Relaxed structures from a DFT study of one Ir atom on free-standing monolayer 1H-MoS2 with one S vacancy in the upper face, at 4% biaxial tension

They can include metastable forms and reference structures, such as a clean host or a free molecule. Learned potentials proposed many of the starting structures, and made any amorphous part.

A slab (IrMo27S53, net moment 3 μB), relaxed in r2SCAN+rVV10:
81
Lattice="14.8468 8.5718 0 -14.8468 8.5718 0 0 0 17" pbc="T T F"
S -1.666 2.879 6.917
S 1.663 2.867 6.938
S -11.539 8.589 6.938
S -1.671 14.274 6.95
S 1.655 14.271 6.916
S 0.016 0.016 6.968
S 4.944 2.861 6.965
S -9.903 5.717 6.951
S -6.609 5.717 6.954
S -3.312 5.722 6.951
S -0.006 5.72 6.951
S 3.292 5.72 6.959
S 6.585 5.714 6.965
S 9.875 5.708 6.97
S -8.253 8.574 6.959
S -4.962 8.572 6.959
S -1.662 8.573 6.954
S 1.641 8.572 6.954
S 4.937 8.57 6.959
S 8.227 8.569 6.958
S 11.521 8.569 6.95
S -6.612 11.427 6.965
S -3.318 11.422 6.957
S -0.014 11.425 6.953
S 3.293 11.424 6.951
S 6.588 11.428 6.954
S 9.882 11.43 6.952
Mo -1.683 0.996 8.449
Mo 0.015 15.197 8.448
Mo 1.676 0.975 8.457
Mo -3.311 3.818 8.463
Mo -0.004 3.808 8.463
Mo 3.292 3.818 8.478
Mo 6.589 3.811 8.485
Mo -11.557 6.674 8.463
Mo -8.256 6.668 8.473
Mo -4.96 6.667 8.474
Mo -1.66 6.669 8.47
Mo 1.641 6.67 8.474
Mo 4.936 6.669 8.481
Mo 8.229 6.67 8.483
Mo 11.528 6.663 8.479
Mo -9.9 9.524 8.478
Mo -6.609 9.522 8.481
Mo -3.311 9.522 8.477
Mo -0.01 9.522 8.472
Mo 3.289 9.525 8.474
Mo 6.584 9.525 8.477
Mo 9.875 9.525 8.472
Mo -4.962 12.374 8.483
Mo -1.667 12.371 8.472
Mo 1.645 12.377 8.463
Mo 4.939 12.382 8.47
Mo 8.235 12.385 8.472
S 1.629 2.843 9.987
S -4.96 2.864 9.985
S -1.646 2.856 9.978
S 4.939 2.858 9.998
S -6.609 5.714 9.992
S -3.307 5.715 9.988
S -0.01 5.712 9.984
S 3.285 5.719 9.998
S 6.583 5.717 10.003
S 9.881 5.712 9.996
S -11.577 8.571 9.987
S -8.257 8.567 9.998
S -4.958 8.568 9.996
S -1.658 8.569 9.991
S 1.638 8.573 9.993
S 4.935 8.576 9.996
S 8.232 8.577 9.997
S 11.549 8.581 9.985
S -6.61 11.425 10.003
S -3.309 11.422 9.997
S -0.006 11.426 9.985
S 3.29 11.432 9.988
S 6.586 11.434 9.991
S -1.647 14.293 9.985
S 1.645 14.3 9.978
S 4.936 14.29 9.984
Ir 14.741 8.517 10.084

A slab (IrMo27S53, net moment 3 μB), relaxed in r2SCAN+rVV10:
81
Lattice="14.8468 8.5718 0 -14.8468 8.5718 0 0 0 17" pbc="T T F"
Ir -0.023 15.118 6.421
S -1.835 14.258 7.38
S 1.792 14.259 7.38
S -4.98 2.882 7.535
S -1.701 2.858 7.484
S 1.66 2.857 7.485
S 4.938 2.882 7.535
S -9.877 5.737 7.524
S -6.609 5.733 7.538
S -3.323 5.729 7.526
S -0.021 5.716 7.514
S 3.281 5.729 7.526
S 6.566 5.733 7.538
S 9.835 5.738 7.525
S -11.528 8.611 7.487
S -8.254 8.593 7.536
S -4.973 8.584 7.537
S -1.675 8.584 7.52
S 1.633 8.585 7.52
S 4.93 8.584 7.537
S 8.211 8.593 7.536
S 11.485 8.611 7.486
S -6.627 11.446 7.537
S -3.345 11.43 7.521
S 3.303 11.43 7.521
S 6.584 11.446 7.537
S -0.021 11.454 7.508
S -0.022 17.105 7.608
Mo -3.316 3.821 9.041
Mo -0.021 3.779 9.004
Mo 3.274 3.822 9.041
Mo -11.537 6.72 9.012
Mo -1.669 6.674 9.036
Mo 1.626 6.674 9.036
Mo 11.495 6.721 9.013
Mo -13.177 9.533 8.984
Mo -9.909 9.548 9.046
Mo -3.323 9.537 9.046
Mo -0.021 9.544 9.025
Mo 3.28 9.538 9.046
Mo 9.866 9.548 9.046
Mo 13.133 9.532 8.982
Mo -4.977 12.401 9.046
Mo -1.687 12.396 9.016
Mo 1.645 12.396 9.016
Mo 4.935 12.401 9.046
Mo -0.02 15.224 9.04
Mo -6.617 3.83 9.058
Mo 6.575 3.831 9.058
Mo -8.252 6.689 9.055
Mo -4.962 6.68 9.056
Mo 4.92 6.68 9.056
Mo 8.209 6.689 9.055
Mo -6.616 9.543 9.058
Mo 6.574 9.543 9.058
S -1.641 2.816 10.528
S 1.598 2.817 10.529
S -0.021 5.69 10.535
S -11.606 8.594 10.543
S 11.563 8.595 10.543
S -0.021 11.464 10.528
S 1.632 14.35 10.503
S -1.673 14.35 10.502
S -4.963 2.877 10.569
S 4.921 2.877 10.569
S -9.918 5.744 10.557
S -6.61 5.734 10.578
S -3.304 5.723 10.565
S 3.262 5.723 10.565
S 6.567 5.734 10.579
S 9.876 5.744 10.557
S -8.267 8.594 10.575
S -4.963 8.588 10.573
S -1.66 8.586 10.552
S 1.618 8.586 10.553
S 4.92 8.588 10.573
S 8.225 8.594 10.575
S -6.617 11.452 10.574
S -3.319 11.451 10.557
S 3.276 11.452 10.557
S 6.575 11.452 10.574

A slab (IrMo27S53, net moment 1 μB), relaxed in r2SCAN+rVV10:
81
Lattice="14.8468 8.5718 0 -14.8468 8.5718 0 0 0 17" pbc="T T F"
Ir -0.001 0.137 6.918
S -4.956 2.877 7.013
S -1.653 2.865 7.012
S 1.651 2.865 7.013
S 4.954 2.877 7.013
S -9.902 5.738 7.013
S -6.604 5.737 7.006
S -3.308 5.74 7
S -0.001 5.744 7.001
S 3.305 5.74 7
S 6.602 5.737 7.006
S 9.9 5.738 7.013
S -11.556 8.583 7.02
S -8.251 8.592 7.009
S -4.955 8.596 7.001
S -1.655 8.598 6.994
S 1.652 8.598 6.994
S 4.953 8.596 7.001
S 8.249 8.592 7.009
S 11.554 8.583 7.02
S -6.601 11.452 7.005
S -3.306 11.453 6.999
S -0.001 11.45 6.999
S 3.304 11.453 6.999
S 6.598 11.452 7.005
S -1.643 14.325 7.011
S 1.641 14.325 7.011
Mo -6.603 3.833 8.525
Mo -3.307 3.843 8.525
Mo -0.001 3.842 8.518
Mo 3.305 3.844 8.526
Mo 6.601 3.833 8.526
Mo -11.554 6.685 8.535
Mo -8.249 6.688 8.528
Mo -4.952 6.692 8.521
Mo -1.657 6.696 8.514
Mo 1.655 6.696 8.514
Mo 4.95 6.692 8.521
Mo 8.246 6.688 8.528
Mo 11.551 6.685 8.535
Mo -13.146 9.546 8.55
Mo -9.891 9.544 8.535
Mo -6.6 9.547 8.523
Mo -3.303 9.548 8.516
Mo -0.001 9.545 8.512
Mo 3.3 9.548 8.516
Mo 6.597 9.547 8.523
Mo 9.889 9.544 8.535
Mo 13.144 9.545 8.55
Mo -4.952 12.401 8.524
Mo -1.656 12.397 8.519
Mo 1.654 12.397 8.519
Mo 4.949 12.401 8.524
Mo -0.001 15.219 8.54
S -4.953 2.885 10.045
S -1.657 2.896 10.047
S 1.654 2.896 10.047
S 4.951 2.885 10.045
S -9.897 5.731 10.046
S -6.598 5.738 10.044
S -3.303 5.749 10.04
S 3.301 5.749 10.04
S 6.596 5.738 10.044
S 9.895 5.731 10.046
S -0.001 5.751 10.027
S -8.241 8.593 10.047
S -4.949 8.596 10.038
S -1.651 8.598 10.032
S 1.649 8.598 10.032
S 4.947 8.596 10.038
S 8.239 8.593 10.047
S -3.302 11.446 10.039
S -0.001 11.444 10.032
S 3.3 11.446 10.039
S -6.598 11.45 10.043
S 6.596 11.45 10.043
S -0.001 17.135 10.029
S -11.525 8.587 10.082
S 11.523 8.587 10.082
S -1.646 14.283 10.059
S 1.644 14.283 10.059

A slab (IrMo27S53, net moment 3 μB), relaxed in r2SCAN+rVV10:
81
Lattice="14.8468 8.5718 0 -14.8468 8.5718 0 0 0 17" pbc="T T F"
S -1.67 2.878 6.913
S 1.651 2.879 6.928
S 4.946 2.856 6.949
S -6.598 5.714 6.94
S -3.309 5.727 6.937
S -0.008 5.732 6.938
S 3.301 5.721 6.945
S -11.529 8.563 6.925
S -8.242 8.571 6.944
S -4.953 8.578 6.946
S -1.657 8.58 6.941
S 1.649 8.573 6.941
S 4.952 8.566 6.946
S 8.246 8.566 6.945
S 11.534 8.578 6.918
S -6.6 11.433 6.95
S -3.306 11.431 6.945
S -0.003 11.422 6.941
S 3.305 11.415 6.937
S 6.602 11.419 6.94
S 9.89 11.431 6.94
S -1.651 14.271 6.919
S 1.656 14.258 6.912
S 4.959 14.271 6.936
S -0.015 17.133 6.949
S 6.601 5.712 6.95
S 9.903 5.718 6.951
Mo -1.689 0.988 8.432
Mo 1.655 0.954 8.43
Mo -0.016 3.821 8.449
Mo 0.013 15.188 8.433
Mo 3.3 15.22 8.447
Mo -3.309 3.823 8.453
Mo 3.291 3.817 8.458
Mo 6.597 3.809 8.469
Mo -8.246 6.662 8.458
Mo -4.953 6.671 8.461
Mo -1.659 6.677 8.457
Mo 1.647 6.673 8.459
Mo 4.95 6.666 8.466
Mo 8.25 6.667 8.468
Mo 11.562 6.675 8.46
Mo -9.897 9.514 8.457
Mo -6.6 9.526 8.466
Mo -3.304 9.529 8.465
Mo -0.002 9.522 8.461
Mo 3.3 9.52 8.461
Mo 6.601 9.519 8.464
Mo 9.893 9.525 8.458
Mo -4.949 12.384 8.468
Mo -1.652 12.377 8.459
Mo 1.656 12.367 8.454
Mo 4.953 12.369 8.456
Mo 8.245 12.381 8.459
S -4.954 2.861 9.974
S -1.654 2.853 9.967
S 1.614 2.851 9.959
S 4.94 2.852 9.977
S -6.601 5.713 9.978
S -3.305 5.72 9.977
S -0.01 5.722 9.969
S 3.293 5.716 9.98
S 6.599 5.713 9.986
S 9.91 5.722 9.981
S -11.572 8.544 9.958
S -8.251 8.566 9.979
S -4.952 8.574 9.982
S -1.654 8.575 9.981
S 1.648 8.572 9.98
S 4.949 8.569 9.982
S 8.251 8.571 9.984
S 11.573 8.585 9.972
S -6.6 11.431 9.986
S -3.299 11.433 9.985
S 0.001 11.424 9.975
S 3.302 11.423 9.977
S 6.599 11.425 9.979
S -1.625 14.303 9.973
S 1.644 14.286 9.967
S 4.949 14.275 9.968
Ir 0.059 0.041 10.088

A slab (IrMo27S53, net moment 3 μB), relaxed in r2SCAN+rVV10:
81
Lattice="14.8468 8.5718 0 -14.8468 8.5718 0 0 0 17" pbc="T T F"
Ir -0.004 17.139 6.915
S 1.622 2.85 7.023
S -4.955 2.865 7.017
S -1.652 2.859 7.021
S 4.944 2.855 7.009
S -6.602 5.715 7.012
S -3.304 5.719 7.015
S -0.008 5.716 7.021
S 3.294 5.716 7.008
S 6.599 5.716 7.001
S 9.909 5.721 7.005
S -11.569 8.553 7.023
S -8.25 8.567 7.008
S -4.951 8.572 7.008
S -1.652 8.571 7.012
S 1.648 8.569 7.012
S 4.947 8.571 7.007
S 8.248 8.575 7.004
S 11.568 8.591 7.015
S -6.598 11.43 7.001
S -3.297 11.427 7.005
S 0.003 11.42 7.018
S 3.3 11.423 7.015
S 6.597 11.428 7.012
S -1.623 14.294 7.015
S 1.648 14.283 7.021
S 4.946 14.28 7.021
Mo 1.664 0.963 8.549
Mo -6.604 3.812 8.532
Mo -3.309 3.822 8.539
Mo -0.011 3.814 8.542
Mo 3.296 3.816 8.528
Mo 6.599 3.811 8.519
Mo -8.248 6.666 8.531
Mo -4.954 6.671 8.53
Mo -1.657 6.672 8.535
Mo 1.648 6.669 8.531
Mo 4.949 6.666 8.523
Mo 8.25 6.67 8.518
Mo 11.56 6.674 8.525
Mo -9.895 9.519 8.528
Mo -6.6 9.526 8.523
Mo -3.303 9.526 8.527
Mo -0.002 9.519 8.532
Mo 3.3 9.519 8.53
Mo 6.598 9.521 8.526
Mo 9.889 9.528 8.53
Mo -4.946 12.382 8.519
Mo -1.651 12.372 8.531
Mo 1.655 12.367 8.54
Mo 4.95 12.373 8.534
Mo 3.297 15.228 8.542
Mo -1.687 1.001 8.556
Mo 0.022 15.181 8.557
S -0.001 0.001 10.035
S 4.95 2.859 10.039
S 3.303 5.718 10.045
S 6.602 5.713 10.038
S 9.902 5.717 10.032
S -8.244 8.574 10.045
S -4.954 8.577 10.045
S 4.951 8.566 10.045
S 8.244 8.567 10.044
S -6.599 11.434 10.038
S -3.306 11.428 10.045
S -1.667 2.88 10.085
S 1.659 2.871 10.062
S -6.601 5.717 10.051
S -3.309 5.726 10.055
S -0.005 5.724 10.053
S -11.532 8.574 10.06
S -1.656 8.576 10.051
S 1.65 8.569 10.051
S 11.533 8.577 10.065
S -0.003 11.42 10.052
S 3.304 11.416 10.055
S 6.599 11.422 10.05
S 9.888 11.431 10.051
S -1.653 14.272 10.066
S 1.661 14.261 10.085
S 4.955 14.278 10.052

A slab (IrMo27S53, net moment 3 μB), relaxed in r2SCAN+rVV10:
81
Lattice="14.8468 8.5718 0 -14.8468 8.5718 0 0 0 17" pbc="T T F"
S -0.596 16.715 6.76
S -1.682 2.93 6.913
S 1.778 3.287 6.916
S 11.194 8.471 6.944
S -1.847 14.071 7.007
S -9.841 5.707 7.147
S -6.572 5.704 7.139
S -3.301 5.733 7.102
S 3.357 5.823 7.136
S 0.001 5.903 7.052
S -11.278 8.567 7.114
S -1.649 8.603 7.14
S 1.661 8.63 7.139
S 8.129 8.556 7.132
S -3.349 11.359 7.146
S -0.001 11.424 7.134
S 3.313 11.446 7.135
S 6.587 11.433 7.142
S 9.846 11.427 7.091
S -5.068 14.207 7.117
S 1.699 14.284 7.054
Ir 0.373 1.489 7.24
S 6.576 5.714 7.162
S -8.123 8.546 7.159
S -4.917 8.549 7.159
S 4.93 8.613 7.157
S -9.808 11.435 7.177
S -6.592 11.394 7.171
Mo 12.863 9.346 8.302
Mo -0.177 15.036 8.392
Mo 0.028 3.979 8.453
Mo -3.303 3.788 8.559
Mo 3.382 3.915 8.647
Mo 11.436 6.612 8.563
Mo -11.49 6.702 8.621
Mo -1.643 6.689 8.632
Mo 1.659 6.732 8.644
Mo 9.797 9.499 8.608
Mo -12.684 9.708 8.634
Mo -1.709 12.326 8.639
Mo 1.66 12.412 8.622
Mo 8.25 12.374 8.647
Mo -4.92 6.641 8.66
Mo -8.184 6.65 8.675
Mo 4.958 6.723 8.684
Mo 8.199 6.66 8.666
Mo -9.721 9.487 8.702
Mo -6.532 9.494 8.7
Mo -3.292 9.499 8.683
Mo 0.004 9.543 8.662
Mo 6.562 9.545 8.678
Mo 3.291 9.565 8.675
Mo -4.969 12.342 8.677
Mo -8.212 12.386 8.694
Mo 4.959 12.386 8.663
S -1.599 2.699 9.892
S 1.543 14.394 10.04
S -4.918 2.843 10.118
S 1.693 3.003 10.095
S -3.26 5.644 10.135
S 0.002 5.724 10.125
S 11.495 8.521 10.057
S -1.712 14.296 10.078
S -9.887 5.715 10.161
S -6.556 5.68 10.188
S 6.591 5.73 10.208
S 9.868 5.702 10.159
S 3.316 5.782 10.184
S -11.358 8.521 10.24
S -8.128 8.524 10.231
S -4.898 8.52 10.212
S -1.629 8.563 10.184
S 1.645 8.606 10.189
S 4.928 8.618 10.21
S 8.208 8.575 10.182
S -9.85 11.443 10.192
S -6.577 11.411 10.218
S -3.311 11.402 10.2
S 6.603 11.447 10.189
S 0.005 11.463 10.155
S 3.281 11.481 10.178

A slab (IrMo27S53, net moment 3 μB), relaxed in r2SCAN+rVV10:
81
Lattice="14.8468 8.5718 0 -14.8468 8.5718 0 0 0 17" pbc="T T F"
S -2.214 2.635 6.682
S 2.212 2.635 6.681
S -11.355 8.446 6.982
S 11.353 8.446 6.981
S -1.68 14.227 7.044
S 1.678 14.227 7.044
S -0.002 17.041 7.005
Ir -0.001 2.57 7.096
S -6.596 5.715 7.147
S 6.593 5.715 7.146
S -3.305 5.766 7.134
S 3.302 5.766 7.134
S -8.177 8.55 7.129
S 8.174 8.55 7.129
S -9.76 11.418 7.106
S -3.309 11.429 7.145
S -0.001 11.432 7.142
S 3.307 11.429 7.145
S 9.758 11.418 7.106
S -4.995 14.248 7.126
S 4.993 14.248 7.126
S -0.001 5.877 7.206
S -4.937 8.583 7.16
S -1.66 8.628 7.171
S 1.658 8.628 7.171
S 4.934 8.583 7.159
S -6.57 11.416 7.152
S 6.568 11.416 7.152
Mo -13.013 9.452 8.319
Mo 13.01 9.452 8.319
Mo -0.001 15.177 8.494
Mo -3.385 3.799 8.553
Mo 3.382 3.8 8.552
Mo -9.84 9.49 8.61
Mo 9.838 9.49 8.61
Mo -1.655 12.396 8.642
Mo 1.653 12.396 8.642
Mo -3.315 15.221 8.588
Mo 3.313 15.221 8.588
Mo -8.233 6.661 8.66
Mo -4.95 6.674 8.667
Mo -1.664 6.745 8.698
Mo 1.662 6.745 8.697
Mo 4.948 6.674 8.666
Mo 8.23 6.661 8.66
Mo -6.58 9.52 8.677
Mo 6.577 9.519 8.677
Mo -3.306 9.557 8.685
Mo -0.001 9.569 8.688
Mo 3.304 9.557 8.685
Mo -8.208 12.378 8.663
Mo -4.947 12.377 8.669
Mo 4.945 12.377 8.669
Mo 8.206 12.377 8.663
Mo -0.002 4.058 8.759
S -1.683 2.786 9.959
S 1.68 2.787 9.958
S -11.589 8.568 10.055
S 11.586 8.568 10.055
S -9.889 11.408 10.129
S 9.886 11.408 10.129
S -1.615 14.364 10.097
S 1.612 14.364 10.097
S -9.915 5.728 10.158
S -6.6 5.711 10.186
S -3.315 5.676 10.151
S 3.312 5.676 10.151
S 6.598 5.711 10.186
S 9.913 5.728 10.158
S -8.244 8.563 10.179
S -4.943 8.57 10.201
S -1.668 8.639 10.213
S 1.666 8.639 10.213
S 4.941 8.57 10.2
S 8.241 8.562 10.179
S -6.584 11.426 10.199
S 6.581 11.426 10.199
S -3.291 11.467 10.193
S -0.001 11.482 10.18
S 3.289 11.467 10.193
S -0.001 5.94 10.319

A slab (IrMo27S53, net moment 3 μB), relaxed in r2SCAN+rVV10:
81
Lattice="14.8468 8.5718 0 -14.8468 8.5718 0 0 0 17" pbc="T T F"
S -0.001 5.94 6.696
S -9.886 5.707 6.848
S -6.59 5.71 6.83
S 6.588 5.71 6.83
S 9.884 5.707 6.848
S -8.175 8.55 6.821
S -4.926 8.568 6.82
S -1.664 8.625 6.81
S 1.662 8.625 6.81
S 4.924 8.568 6.82
S 8.173 8.55 6.821
S -6.576 11.422 6.816
S -3.304 11.431 6.817
S -0.001 11.446 6.841
S 3.302 11.431 6.817
S 6.574 11.422 6.816
S -1.678 14.264 6.847
S 1.676 14.264 6.847
S -3.33 5.705 6.862
S 3.327 5.705 6.862
S -11.419 8.548 6.872
S 11.417 8.548 6.872
S -9.855 11.418 6.886
S 9.853 11.418 6.886
S -1.738 2.92 6.97
S 1.735 2.921 6.97
S -0.001 0.11 7.966
Mo -0.001 4.04 8.235
Mo -1.671 6.736 8.323
Mo 1.669 6.736 8.323
Mo -6.553 9.517 8.343
Mo -3.3 9.543 8.341
Mo -0.001 9.546 8.336
Mo 3.297 9.543 8.341
Mo 6.551 9.517 8.343
Mo -4.947 12.361 8.344
Mo 4.945 12.361 8.344
Mo -8.209 6.658 8.351
Mo -4.951 6.681 8.358
Mo 4.949 6.681 8.358
Mo 8.207 6.658 8.351
Mo -9.756 9.475 8.386
Mo 9.754 9.475 8.386
Mo -8.194 12.381 8.352
Mo -1.682 12.36 8.364
Mo 1.68 12.36 8.364
Mo 8.192 12.381 8.353
Mo -0.001 15.015 8.383
Mo -3.343 15.212 8.391
Mo 3.341 15.212 8.391
Mo -3.397 3.842 8.459
Mo 3.395 3.843 8.459
Mo -12.785 9.599 8.534
Mo 12.783 9.599 8.534
S -0.001 5.843 9.798
Ir -0.001 2.548 9.893
S -6.595 5.711 9.876
S 6.593 5.711 9.876
S -3.314 5.781 9.893
S 3.312 5.781 9.893
S -8.133 8.539 9.891
S 8.131 8.539 9.891
S -4.925 8.582 9.87
S -1.654 8.611 9.858
S 1.652 8.611 9.858
S 4.923 8.582 9.87
S -9.743 11.412 9.894
S -6.561 11.417 9.869
S -3.314 11.415 9.878
S -0.001 11.422 9.864
S 3.312 11.415 9.878
S 6.559 11.417 9.869
S 9.741 11.411 9.894
S -4.995 14.246 9.87
S -1.675 14.234 9.923
S 1.673 14.234 9.923
S 4.993 14.246 9.87
S -11.303 8.46 9.984
S 11.301 8.46 9.984
S -2.214 2.668 10.304
S 2.212 2.668 10.303

A slab (IrMo27S53, net moment 1 μB), relaxed in r2SCAN+rVV10:
81
Lattice="14.8468 8.5718 0 -14.8468 8.5718 0 0 0 17" pbc="T T F"
S 1.795 2.787 6.918
S 11.289 8.445 6.898
S -11.368 8.456 6.89
S 1.635 8.901 6.924
S -9.741 11.31 6.902
S -1.754 14.252 6.933
S -1.845 2.657 6.969
S -9.828 5.681 6.973
S -6.543 5.664 6.99
S -3.246 5.668 7.015
S 3.141 5.692 7.046
S 6.498 5.687 6.984
S 9.774 5.65 6.963
S 0.064 6.054 6.964
S -8.145 8.49 6.964
S -4.91 8.533 6.989
S 8.115 8.517 6.975
S 4.884 8.566 6.994
S -1.663 8.691 6.996
S -6.585 11.373 6.975
S -3.341 11.436 6.975
S 6.582 11.399 6.987
S 9.82 11.362 6.989
S 3.32 11.516 6.982
S -0.04 11.559 6.989
S 1.671 14.292 6.953
S -0.045 17.091 7.288
Mo 12.825 9.3 8.445
Mo -12.884 9.398 8.422
Mo -0.084 15.094 8.437
Ir -0.096 2.575 8.483
Mo 3.572 3.591 8.481
Mo -3.393 3.723 8.51
Mo 1.267 4.676 8.5
Mo -11.472 6.64 8.482
Mo -8.182 6.616 8.5
Mo -4.903 6.629 8.512
Mo 8.141 6.617 8.498
Mo 11.405 6.606 8.474
Mo 4.868 6.661 8.509
Mo -1.647 6.808 8.514
Mo 1.604 7.176 8.515
Mo -9.776 9.436 8.48
Mo 9.747 9.434 8.502
Mo -6.556 9.47 8.502
Mo 6.526 9.498 8.511
Mo -3.316 9.566 8.512
Mo -0.02 9.707 8.516
Mo 3.293 9.65 8.516
Mo -8.231 12.324 8.494
Mo -4.991 12.347 8.497
Mo 8.227 12.333 8.512
Mo -1.729 12.424 8.505
Mo 1.657 12.449 8.505
Mo 4.976 12.393 8.508
S -1.822 2.566 9.986
S 1.761 2.699 10.014
S -9.842 5.699 10.022
S -6.551 5.669 10.028
S -3.244 5.663 10.008
S 3.133 5.661 9.961
S 6.506 5.678 10.017
S 9.79 5.66 10.013
S 11.328 8.42 10.039
S -11.422 8.48 10.026
S -8.166 8.497 10.024
S -4.919 8.537 10.03
S 8.126 8.51 10.032
S 4.888 8.561 10.031
S -1.665 8.692 10.034
S -6.589 11.378 10.022
S 6.58 11.401 10.035
S 9.825 11.352 10.03
S -3.345 11.451 10.036
S 3.317 11.529 10.039
S -0.041 11.575 10.031
S -1.735 14.321 10.016
S 1.631 14.351 9.995
S 0.063 6.043 10.059
S 1.635 8.901 10.11
S -9.757 11.302 10.067

A slab (IrMo27S53, net moment 1 μB), relaxed in r2SCAN+rVV10:
81
Lattice="14.8468 8.5718 0 -14.8468 8.5718 0 0 0 17" pbc="T T F"
S 0.063 6.043 6.941
S 1.635 8.901 6.89
S -9.757 11.302 6.933
S -1.822 2.565 7.014
S 1.76 2.698 6.986
S -9.842 5.699 6.978
S -6.551 5.669 6.972
S -3.244 5.663 6.991
S 3.133 5.661 7.038
S 6.505 5.678 6.983
S 9.79 5.66 6.987
S 11.328 8.42 6.961
S -11.422 8.48 6.974
S -8.166 8.497 6.976
S -4.92 8.537 6.97
S 8.126 8.51 6.968
S 4.887 8.561 6.969
S -1.666 8.692 6.966
S -6.589 11.378 6.978
S 6.58 11.401 6.964
S 9.825 11.352 6.97
S -3.345 11.451 6.964
S 3.316 11.529 6.961
S -0.041 11.575 6.969
S -1.735 14.322 6.984
S 1.631 14.352 7.005
Ir -0.096 2.575 8.517
Mo 3.571 3.592 8.519
Mo -3.393 3.723 8.49
Mo 1.266 4.676 8.499
Mo -11.472 6.64 8.518
Mo -8.182 6.616 8.5
Mo -4.903 6.629 8.488
Mo 8.141 6.617 8.502
Mo 11.405 6.606 8.525
Mo 4.868 6.662 8.491
Mo -1.647 6.809 8.486
Mo 1.604 7.176 8.485
Mo -9.776 9.437 8.52
Mo 9.747 9.434 8.498
Mo -6.556 9.47 8.498
Mo 6.526 9.498 8.489
Mo -3.316 9.566 8.488
Mo -0.02 9.708 8.484
Mo 3.293 9.65 8.484
Mo -8.231 12.324 8.505
Mo -4.991 12.347 8.503
Mo 8.227 12.333 8.488
Mo -1.729 12.424 8.495
Mo 1.657 12.449 8.496
Mo 4.976 12.393 8.491
Mo 12.826 9.3 8.555
Mo -12.884 9.398 8.578
Mo -0.085 15.094 8.564
S -0.045 17.091 9.713
S -1.846 2.656 10.031
S -9.828 5.681 10.027
S -6.543 5.664 10.01
S -3.245 5.668 9.984
S 3.141 5.692 9.953
S 6.498 5.687 10.015
S 9.773 5.65 10.036
S 0.064 6.055 10.036
S -8.145 8.49 10.036
S -4.91 8.533 10.011
S 8.115 8.517 10.025
S 4.884 8.566 10.005
S -1.663 8.691 10.004
S -6.586 11.373 10.025
S -3.341 11.436 10.025
S 6.582 11.399 10.012
S 9.82 11.362 10.011
S 3.32 11.516 10.018
S -0.04 11.559 10.011
S 1.671 14.292 10.047
S 1.795 2.787 10.081
S 11.289 8.445 10.102
S -11.368 8.456 10.11
S 1.635 8.901 10.075
S -9.741 11.31 10.098
S -1.754 14.252 10.068

A slab (IrMo27S53, net moment 1 μB), relaxed in r2SCAN+rVV10:
81
Lattice="14.8468 8.5718 0 -14.8468 8.5718 0 0 0 17" pbc="T T F"
S -2.214 2.656 6.696
S 2.212 2.656 6.697
S -11.304 8.449 7.016
S 11.301 8.449 7.016
Ir -0.001 2.536 7.108
S -6.596 5.7 7.123
S 6.593 5.7 7.124
S -3.314 5.77 7.106
S 3.313 5.769 7.107
S -8.133 8.528 7.109
S 8.131 8.528 7.109
S -4.925 8.571 7.129
S -1.654 8.599 7.141
S 1.652 8.599 7.142
S 4.923 8.571 7.129
S -9.743 11.4 7.106
S -6.562 11.405 7.131
S -3.315 11.404 7.121
S -0.001 11.411 7.134
S 3.312 11.404 7.121
S 6.559 11.405 7.13
S 9.741 11.4 7.105
S -4.995 14.235 7.13
S -1.674 14.223 7.076
S 1.672 14.223 7.076
S 4.993 14.235 7.13
S -0.001 5.831 7.202
Mo -3.397 3.831 8.541
Mo 3.395 3.831 8.541
Mo -12.785 9.588 8.466
Mo 12.783 9.588 8.466
Mo -8.209 6.647 8.648
Mo 8.207 6.647 8.648
Mo -4.951 6.67 8.641
Mo 4.949 6.67 8.641
Mo -9.756 9.464 8.614
Mo 9.754 9.464 8.614
Mo -1.682 12.348 8.635
Mo 1.68 12.349 8.635
Mo -8.194 12.37 8.647
Mo 8.192 12.37 8.647
Mo -0.001 15.003 8.617
Mo -3.343 15.201 8.609
Mo 3.341 15.201 8.609
Mo -1.671 6.725 8.676
Mo 1.669 6.725 8.676
Mo -6.553 9.506 8.657
Mo -3.3 9.532 8.658
Mo -0.001 9.534 8.663
Mo 3.297 9.532 8.658
Mo 6.55 9.506 8.656
Mo -4.947 12.35 8.655
Mo 4.945 12.35 8.656
Mo -0.001 4.029 8.766
S -0.001 0.099 9.035
S -1.738 2.909 10.03
S 1.735 2.909 10.031
S -3.33 5.694 10.137
S 3.328 5.694 10.138
S -11.418 8.537 10.129
S 11.416 8.537 10.128
S -9.855 11.407 10.114
S 9.853 11.407 10.114
S -6.59 5.698 10.17
S 6.588 5.698 10.17
S -8.175 8.539 10.178
S 8.173 8.539 10.178
S -4.926 8.556 10.179
S -1.664 8.614 10.189
S 1.662 8.614 10.189
S 4.924 8.557 10.18
S -6.576 11.41 10.183
S -3.304 11.42 10.182
S -0.001 11.434 10.158
S 3.301 11.42 10.182
S 6.574 11.41 10.183
S -4.962 14.267 10.151
S -1.678 14.252 10.153
S 1.676 14.252 10.153
S 4.96 14.268 10.152
S -0.001 5.929 10.304
